Relaxed structures from a DFT study of N on O's site in a stack of amorphous SiO2 between Mo(110) electrodes with 1.8 more O per nm²

They can include metastable forms and reference structures, such as a clean host or a free molecule. Learned potentials proposed many of the starting structures, and made any amorphous part.

A periodic cell (Mo80NO87Si42, net moment 0.1 μB), relaxed in r2SCAN:
210
Lattice="10.3305 0 0 -0.961 10.8722 0 0.6395 -0.0669 28.3016" pbc="T T T"
Mo 0.254 2.461 -0.003
Mo 8.014 3.115 0.042
Mo 5.132 6.445 0.026
Mo 7.38 8.564 0.05
Mo -0.445 10.696 0.041
Mo 8.174 0.478 0.119
Mo 2.973 1.724 0.098
Mo 5.335 3.787 0.054
Mo 2.787 4.301 0.052
Mo 7.756 5.892 0.087
Mo 2.471 7.208 0.06
Mo -0.072 7.788 0.083
Mo 2.117 9.877 0.152
Mo 4.4 0.002 2.167
Mo 9.385 1.395 2.212
Mo 6.744 2.108 2.229
Mo 4.157 2.737 2.237
Mo 1.463 3.433 2.215
Mo 9.158 4.115 2.224
Mo 6.53 4.797 2.22
Mo 3.888 5.473 2.187
Mo 1.23 6.138 2.249
Mo 8.923 6.816 2.194
Mo 6.246 7.526 2.182
Mo 3.645 8.177 2.229
Mo 0.996 8.881 2.234
Mo 8.696 9.534 2.179
Mo 6.029 10.264 2.187
Mo 1.687 0.735 2.266
Mo 8.203 0.388 4.437
Mo 5.569 1.059 4.449
Mo 2.916 1.721 4.45
Mo 7.977 3.093 4.445
Mo 2.682 4.444 4.449
Mo 7.72 5.817 4.439
Mo 5.067 6.495 4.44
Mo 2.445 7.169 4.446
Mo -0.207 7.857 4.448
Mo 7.477 8.539 4.425
Mo 4.84 9.211 4.434
Mo 0.259 2.44 4.479
Mo 5.32 3.778 4.466
Mo 0.032 5.149 4.473
Mo 2.199 9.893 4.458
Mo -0.459 10.591 4.458
Mo 4.378 0.035 6.632
Mo 6.286 7.528 6.625
Mo 1.014 8.881 6.648
Mo 1.688 0.743 6.708
Mo 9.389 1.41 6.732
Mo 6.747 2.077 6.715
Mo 4.096 2.758 6.71
Mo 1.462 3.436 6.688
Mo 9.143 4.132 6.715
Mo 6.511 4.772 6.655
Mo 3.846 5.49 6.68
Mo 1.227 6.145 6.722
Mo 8.901 6.863 6.679
Mo 3.638 8.175 6.686
Mo 8.689 9.571 6.7
Mo 6.047 10.215 6.667
Mo 5.604 1.007 8.794
Mo 2.972 1.643 8.787
Mo -0.023 5.101 8.825
Mo 7.706 5.917 8.795
Mo 5.149 6.469 8.75
Mo 4.843 9.288 8.779
Mo 2.194 9.91 8.779
Mo 8.253 0.457 8.865
Mo 0.18 2.545 8.944
Mo 7.848 3.106 8.923
Mo 5.23 3.932 8.94
Mo 2.491 7.281 8.947
Mo -0.24 7.897 8.856
Mo -0.402 10.414 8.899
Mo 2.605 4.358 8.974
Mo 7.367 8.588 8.977
O 1.858 2.726 10.04
O 9.337 6.305 10.303
O 9.837 0.715 10.369
O 4.117 6.969 10.521
O 6.409 3.183 10.572
Si 4.247 5.359 10.924
O 7.066 8.45 10.878
Si 1.191 8.761 10.85
O 2.665 5.026 11.321
Si 9.771 6.534 11.898
O 0.637 7.635 11.904
O 1.754 9.891 11.876
Si 9.781 0.617 12.029
Si 6.503 3.922 12.041
O 8.082 4.423 12.234
O 5.268 4.976 12.165
O 0.217 5.176 12.389
Si 7.596 8.595 12.398
O 8.839 1.816 12.534
O 8.398 10.007 12.471
O 0.89 0.879 12.636
Si 1.765 4.731 12.655
O 8.544 7.276 12.681
O 1.962 3.182 13.024
O 4.045 9.947 13.024
O 6.687 2.922 13.332
Si 8.336 3.143 13.315
Si 2.459 10.158 13.31
O 6.392 8.712 13.462
Si 1.754 1.722 13.697
O 3.092 0.811 13.811
O 2.373 5.62 13.832
Si 5.127 9.455 14.143
O 1.99 9.1 14.457
O 9.242 3.496 14.586
O 5.501 10.81 14.931
O 0.997 1.971 15.106
O 4.389 8.378 15.096
Si 2.365 5.369 15.44
O 5.28 2.388 15.464
Si 2.86 8.374 15.647
Si 0.075 3.179 15.741
O 3.728 4.575 15.786
O 1.042 4.503 15.854
Si 6.238 1.152 15.967
O 2.345 6.879 16.016
O 7.678 1.735 16.327
Si 4.88 3.638 16.417
O 6.247 4.462 16.794
O 2.789 9.257 16.985
O 9.759 2.78 17.16
O 5.52 0.646 17.329
O 5.243 6.8 17.336
Si 8.681 1.557 17.62
N 9.309 0.079 17.779
O 4.278 3.009 17.783
Si 6.402 5.7 17.826
O 0.368 9.634 17.814
O 7.952 6.145 18.043
Si 1.885 9.997 18.099
O 3.079 0.729 18.157
Si 4.493 1.487 18.279
Si 9.329 10.01 18.641
Si 4.474 6.651 18.791
O 2.909 6.195 18.866
O 7.742 1.877 18.99
O 8.724 8.512 18.973
O 0.187 6.515 19.059
Si 8.926 6.937 19.119
O 5.582 5.506 19.269
O 4.697 8.039 19.541
O 2.367 9.493 19.544
O 5.181 1.516 19.741
Si 1.595 6.265 19.853
Si 6.742 1.148 20.041
O 5.835 10.389 20.138
O -0.454 10.641 20.097
O 8.372 6.54 20.596
O 1.451 4.876 20.689
Si 5.213 9.016 20.702
O 1.937 7.385 20.974
Si 2.358 8.952 21.045
O 6.407 8.259 21.494
O 7.04 1.673 21.554
O 3.868 9.202 21.633
Si -0.161 10.481 21.661
Si 7.385 6.994 21.766
O 1.223 9.676 21.936
Si 1.282 4.329 22.183
O 6.495 5.739 22.218
O 10.287 3.391 22.319
O 8.846 9.749 22.278
O 1.009 0.983 22.513
O 2.528 3.348 22.623
Si 7.395 1.546 23.095
O 8.234 7.387 23.1
Si 10.349 2.034 23.22
O 8.955 1.227 23.343
O 4.9 4.162 23.3
O 1.238 5.551 23.269
Si 5.773 5.471 23.61
Si 8.387 8.916 23.564
O 7.243 2.984 23.802
Si 3.557 3.5 23.85
O 6.48 0.481 23.918
O 4.837 6.681 24.099
O 7.053 9.335 24.404
O 9.655 9.016 24.585
O 0.437 2.539 24.727
O 3.974 2.211 24.752
Si 1.762 5.627 24.81
O 4.348 9.105 24.753
O 2.933 4.52 24.941
O 6.812 5.233 24.864
Si 5.669 10.06 24.877
O 2.442 7.11 25.075
Si 7.234 3.718 25.207
Si 4.026 7.568 25.158
O 0.475 5.073 25.718
Si 10.364 3.448 26.037
O 8.643 3.569 26.019
O 6.068 3.06 26.164
Si 9.755 8.97 26.152
Si 4.503 2.346 26.305
O 5.733 10.441 26.476
O 4.595 7.419 26.727
O 0.897 9.262 26.797
O 9.268 7.558 26.859
O 8.816 10.07 26.954
O 2.481 5.566 27.241
Mo 5.496 9.104 28.135
Mo 6.174 0.868 28.213
Mo 0.774 5.08 28.266

A periodic cell (Mo80NO87Si42), relaxed in HSE06:
210
Lattice="10.3305 0 0 -0.961 10.8722 0 0.6395 -0.0669 28.3016" pbc="T T T"
Mo 0.231 2.445 0.021
Mo 8.164 0.439 0.132
Mo 2.975 1.732 0.115
Mo 8.006 3.095 0.055
Mo 5.331 3.774 0.074
Mo 2.766 4.292 0.093
Mo 7.744 5.887 0.104
Mo 5.118 6.435 0.058
Mo 2.428 7.174 0.069
Mo -0.074 7.771 0.126
Mo 7.358 8.55 0.075
Mo -0.451 10.662 0.058
Mo 2.091 9.863 0.186
Mo 3.427 10.85 2.149
Mo 9.365 1.374 2.193
Mo 6.731 2.089 2.213
Mo 4.147 2.713 2.236
Mo 1.444 3.414 2.2
Mo 9.142 4.095 2.211
Mo 6.518 4.773 2.216
Mo 3.872 5.457 2.174
Mo 1.214 6.115 2.245
Mo 8.903 6.79 2.187
Mo 6.223 7.502 2.172
Mo 3.623 8.154 2.217
Mo 0.981 8.866 2.23
Mo 8.675 9.513 2.179
Mo 6.017 10.246 2.189
Mo 1.66 0.715 2.252
Mo 8.178 0.372 4.404
Mo 5.555 1.039 4.428
Mo 2.906 1.703 4.402
Mo 7.959 3.072 4.415
Mo 5.302 3.763 4.421
Mo 2.662 4.425 4.419
Mo 0.015 5.131 4.441
Mo 7.7 5.791 4.419
Mo 5.042 6.481 4.423
Mo 2.418 7.155 4.42
Mo -0.224 7.835 4.433
Mo 7.458 8.522 4.405
Mo 4.813 9.198 4.394
Mo 2.179 9.878 4.432
Mo -0.474 10.574 4.427
Mo 0.239 2.423 4.454
Mo 4.364 0.034 6.565
Mo 1.46 3.419 6.629
Mo 6.496 4.746 6.618
Mo 3.822 5.467 6.609
Mo 8.88 6.851 6.644
Mo 6.244 7.508 6.561
Mo 0.958 8.844 6.612
Mo 8.644 9.551 6.645
Mo 6.03 10.188 6.643
Mo 1.671 0.708 6.665
Mo 9.374 1.404 6.67
Mo 6.717 2.068 6.651
Mo 4.061 2.74 6.66
Mo 9.117 4.109 6.688
Mo 1.208 6.126 6.695
Mo 3.595 8.171 6.662
Mo 5.524 0.965 8.679
Mo 2.951 1.631 8.728
Mo -0.068 5.046 8.742
Mo 7.635 5.976 8.725
Mo 5.088 6.442 8.654
Mo 4.788 9.283 8.721
Mo 2.152 9.853 8.733
Mo 8.213 0.523 8.773
Mo 2.486 7.222 8.848
Mo -0.24 7.972 8.785
Mo -0.431 10.457 8.807
Mo 0.18 2.544 8.866
Mo 7.841 2.989 8.876
Mo 5.207 3.936 8.885
Mo 2.616 4.322 8.911
Mo 7.393 8.482 8.905
O 1.846 2.74 9.964
O 9.113 5.991 10.238
O 9.805 0.769 10.287
O 4.055 6.979 10.406
O 6.596 3.486 10.486
O 7.023 8.642 10.773
Si 1.263 9.135 10.827
Si 4.241 5.382 10.858
O 0.379 7.716 11.001
O 2.686 5.034 11.309
Si 9.668 6.595 11.666
Si 9.754 0.755 11.948
Si 6.579 4.113 12.001
O 5.301 5.108 12.095
Si 7.548 8.75 12.297
O 8.929 2.043 12.441
O 8.118 4.648 12.353
O 0.295 5.482 12.355
O 1.455 9.579 12.351
O 8.258 10.199 12.441
O 0.886 0.933 12.534
O 8.596 7.487 12.506
Si 1.765 4.833 12.637
O 1.819 3.269 12.998
O 3.915 9.94 13.111
O 6.717 3.02 13.216
Si 8.355 3.283 13.316
O 6.326 8.743 13.348
Si 2.367 10.165 13.548
Si 1.678 1.785 13.648
O 3.01 0.871 13.824
O 2.414 5.655 13.836
Si 5.106 9.477 14.13
O 9.21 3.58 14.63
O 2.042 9.258 14.847
O 6.517 -0.032 14.854
O 0.91 1.995 15.049
O 4.46 8.415 15.163
O 5.435 2.416 15.429
Si 2.42 5.36 15.436
O 3.778 4.537 15.724
Si 10.397 3.218 15.751
O 1.088 4.505 15.842
Si 2.983 8.366 15.846
Si 6.339 1.146 15.942
O 2.447 6.85 16.053
O 7.791 1.64 16.347
Si 4.945 3.636 16.376
O 6.269 4.5 16.789
O 9.785 2.816 17.18
O 5.567 0.63 17.263
O 2.975 9.079 17.281
O 5.246 6.818 17.4
Si 8.791 1.515 17.653
O 4.314 2.977 17.709
N 9.534 0.105 17.81
Si 6.408 5.71 17.851
O 0.511 9.503 17.977
O 3.15 0.683 18.094
O 7.954 6.154 18.067
Si 4.547 1.466 18.219
Si 2.005 9.953 18.24
Si 9.441 9.977 18.706
Si 4.476 6.626 18.849
O 2.916 6.165 18.913
O 7.808 1.799 19.006
O 8.757 8.501 18.999
O 0.188 6.475 19.086
Si 8.938 6.928 19.143
O 5.588 5.472 19.282
O 4.683 7.984 19.65
O 5.233 1.528 19.678
O 2.479 9.689 19.748
Si 1.597 6.266 19.882
Si 6.765 1.12 20.042
O 5.794 10.364 20.176
O -0.382 10.57 20.191
O 8.376 6.523 20.615
O 1.472 4.9 20.752
Si 5.218 8.989 20.775
O 1.917 7.434 20.953
Si 2.396 8.968 21.165
O 6.46 8.274 21.524
O 7.024 1.652 21.564
Si 7.399 6.984 21.785
O 3.913 9.126 21.769
Si -0.115 10.45 21.756
O 1.261 9.649 22.09
Si 1.302 4.329 22.232
O 6.469 5.755 22.229
O 10.313 3.387 22.349
O 8.883 9.737 22.371
O 1.034 0.974 22.574
O 2.548 3.344 22.654
Si 7.394 1.519 23.1
O 8.248 7.35 23.122
Si 10.358 2.029 23.244
O 8.959 1.235 23.327
O 4.908 4.165 23.336
O 1.255 5.534 23.334
Si 5.789 5.466 23.635
Si 8.396 8.868 23.613
O 7.211 2.931 23.845
O 6.51 0.429 23.925
Si 3.574 3.484 23.879
O 4.866 6.659 24.18
O 7.066 9.29 24.456
O 9.651 8.921 24.649
O 3.996 2.189 24.767
O 0.418 2.528 24.759
O 4.362 9.083 24.805
O 6.863 5.218 24.852
Si 1.781 5.595 24.874
Si 5.687 10.033 24.912
O 2.942 4.48 24.985
O 2.464 7.08 25.127
Si 7.225 3.7 25.228
Si 4.038 7.553 25.211
O 0.479 5.051 25.774
O 8.627 3.537 26.048
Si 10.345 3.424 26.07
O 6.029 3.116 26.192
Si 9.741 8.906 26.209
Si 4.504 2.319 26.325
O 5.744 10.426 26.507
O 4.585 7.428 26.796
O 0.879 9.212 26.841
O 9.245 7.505 26.935
O 8.812 10.021 27.001
O 2.483 5.53 27.255
Mo 5.507 9.089 28.152
Mo 6.161 0.841 28.253
Mo 0.773 5.05 28.256

A periodic cell (Mo80O88Si42), relaxed in HSE06:
210
Lattice="10.3305 0 0 -0.961 10.8722 0 0.6395 -0.0669 28.3016" pbc="T T T"
Mo 0.241 2.457 0.02
Mo 8.173 0.455 0.134
Mo 2.971 1.751 0.109
Mo 8.014 3.105 0.06
Mo 5.334 3.782 0.068
Mo 2.775 4.312 0.084
Mo 7.751 5.892 0.117
Mo 5.123 6.454 0.053
Mo 2.432 7.188 0.06
Mo -0.086 7.787 0.103
Mo 7.376 8.567 0.058
Mo -0.444 10.677 0.06
Mo 2.097 9.871 0.183
Mo 4.396 -0.004 2.146
Mo 1.674 0.732 2.248
Mo 9.377 1.388 2.195
Mo 6.74 2.103 2.21
Mo 4.156 2.731 2.233
Mo 1.455 3.432 2.2
Mo 9.152 4.111 2.214
Mo 6.527 4.791 2.207
Mo 3.881 5.473 2.166
Mo 1.224 6.136 2.232
Mo 8.915 6.81 2.187
Mo 6.236 7.518 2.167
Mo 3.636 8.169 2.205
Mo 0.993 8.883 2.22
Mo 8.687 9.532 2.174
Mo 6.03 10.257 2.186
Mo 8.188 0.385 4.4
Mo 5.567 1.052 4.422
Mo 2.914 1.717 4.4
Mo 0.25 2.436 4.449
Mo 7.968 3.089 4.412
Mo 5.312 3.775 4.416
Mo 2.671 4.44 4.411
Mo 0.028 5.144 4.437
Mo 7.71 5.806 4.417
Mo 5.055 6.493 4.417
Mo 2.43 7.168 4.413
Mo -0.213 7.848 4.425
Mo 7.468 8.539 4.402
Mo 4.827 9.21 4.387
Mo 2.192 9.889 4.424
Mo -0.46 10.586 4.423
Mo 4.376 0.045 6.561
Mo 6.726 2.078 6.641
Mo 1.471 3.435 6.627
Mo 6.509 4.761 6.622
Mo 3.839 5.477 6.606
Mo 8.898 6.863 6.632
Mo 6.258 7.518 6.559
Mo 0.979 8.859 6.603
Mo 8.655 9.563 6.635
Mo 6.044 10.202 6.639
Mo 1.685 0.72 6.658
Mo 9.389 1.417 6.665
Mo 4.075 2.751 6.65
Mo 9.127 4.125 6.68
Mo 1.225 6.136 6.682
Mo 3.614 8.178 6.656
Mo 5.531 0.982 8.667
Mo 2.966 1.641 8.719
Mo -0.073 5.049 8.747
Mo 7.65 5.998 8.728
Mo 5.099 6.449 8.666
Mo -0.229 7.982 8.745
Mo 4.805 9.284 8.71
Mo 2.175 9.868 8.725
Mo 8.221 0.542 8.771
Mo 2.508 7.233 8.836
Mo -0.41 10.461 8.815
Mo 0.192 2.565 8.855
Mo 7.849 2.979 8.872
Mo 5.216 3.934 8.891
Mo 2.619 4.336 8.883
Mo 7.412 8.48 8.879
O 1.856 2.748 9.956
O 9.789 0.738 10.31
O 9.069 5.867 10.295
O 4.06 6.951 10.428
O 6.619 3.474 10.506
O 7.011 8.676 10.765
Si 1.212 9.099 10.766
Si 4.249 5.352 10.86
O 0.343 7.667 10.984
O 2.696 5.015 11.348
Si 9.647 6.555 11.659
Si 9.75 0.715 11.952
Si 6.573 4.082 12.016
O 5.295 5.071 12.124
Si 7.544 8.728 12.275
O 1.415 9.551 12.304
O 8.106 4.614 12.43
O 0.286 5.467 12.399
O 0.89 0.907 12.528
O 8.942 1.996 12.507
O 8.573 7.454 12.504
O 8.264 10.169 12.494
Si 1.758 4.817 12.644
O 1.809 3.253 13.052
O 3.887 9.89 13.087
O 6.701 2.964 13.23
Si 8.335 3.235 13.341
O 6.321 8.717 13.349
Si 2.329 10.11 13.491
Si 1.682 1.747 13.634
O 3.003 0.817 13.834
O 2.398 5.62 13.873
Si 5.074 9.416 14.093
O 9.17 3.507 14.697
O 1.995 9.18 14.785
O 5.486 10.775 14.875
O 0.914 1.928 15.061
O 4.426 8.355 15.136
O 5.486 2.398 15.484
Si 2.411 5.32 15.455
Si 0.08 3.159 15.733
O 3.782 4.511 15.762
Si 2.942 8.32 15.79
O 1.09 4.442 15.889
Si 6.316 1.075 15.952
O 2.424 6.809 16.091
O 7.825 1.448 16.363
Si 4.963 3.628 16.401
O 6.288 4.492 16.825
O 9.824 2.699 17.194
O 2.918 9.102 17.202
O 5.583 0.614 17.317
O 5.237 6.814 17.414
Si 8.762 1.533 17.669
O 4.34 2.973 17.742
O 0.444 9.701 17.834
O 9.51 0.131 17.918
Si 6.401 5.718 17.871
O 7.952 6.172 18.086
O 3.183 0.69 18.183
Si 1.985 9.964 18.181
Si 4.579 1.475 18.266
Si 9.468 9.98 18.734
O 2.906 6.168 18.948
Si 4.465 6.626 18.867
O 8.745 8.544 18.898
O 7.864 1.742 19.028
O 0.193 6.555 19.12
Si 8.933 6.958 19.148
O 5.586 5.48 19.302
O 4.674 8.002 19.64
O 5.28 1.555 19.716
O 2.313 9.519 19.672
Si 1.593 6.256 19.932
Si 6.79 1.105 20.095
O 5.815 10.352 20.148
O -0.444 10.623 20.168
O 8.366 6.637 20.62
O 1.417 4.875 20.749
Si 5.198 8.998 20.779
O 1.944 7.377 21.044
Si 2.351 8.939 21.155
O 7.107 1.636 21.578
O 6.413 8.286 21.555
O 3.864 9.211 21.706
Si 7.385 7.019 21.825
Si -0.163 10.473 21.763
O 1.205 9.652 22.03
O 6.49 5.76 22.223
Si 1.289 4.323 22.257
O 8.834 9.745 22.325
O 10.295 3.383 22.363
O 1.01 0.99 22.551
O 2.542 3.339 22.648
Si 7.41 1.525 23.146
O 8.25 7.391 23.139
Si 10.358 2.042 23.286
O 4.901 4.175 23.289
O 1.257 5.536 23.334
O 8.97 1.226 23.39
Si 5.783 5.466 23.629
Si 8.386 8.914 23.63
O 7.216 2.956 23.829
O 6.49 0.436 23.907
Si 3.581 3.488 23.875
O 4.862 6.672 24.14
O 7.049 9.323 24.442
O 9.66 9.027 24.622
O 4.012 2.199 24.754
O 0.46 2.532 24.771
O 6.864 5.23 24.832
O 4.354 9.084 24.761
Si 1.785 5.601 24.89
Si 5.661 10.047 24.918
O 2.959 4.498 24.966
O 2.466 7.092 25.097
Si 7.235 3.717 25.232
Si 4.041 7.555 25.202
O 0.477 5.049 25.753
O 8.645 3.534 26.016
Si 10.362 3.427 26.098
O 6.031 3.135 26.168
Si 9.762 8.964 26.195
Si 4.509 2.334 26.331
O 5.716 10.443 26.492
O 4.595 7.43 26.766
O 0.904 9.254 26.817
O 9.264 7.552 26.877
O 8.823 10.066 26.982
O 2.474 5.544 27.233
Mo 5.532 9.097 28.157
Mo 6.157 0.856 28.266
Mo 0.777 5.075 28.271
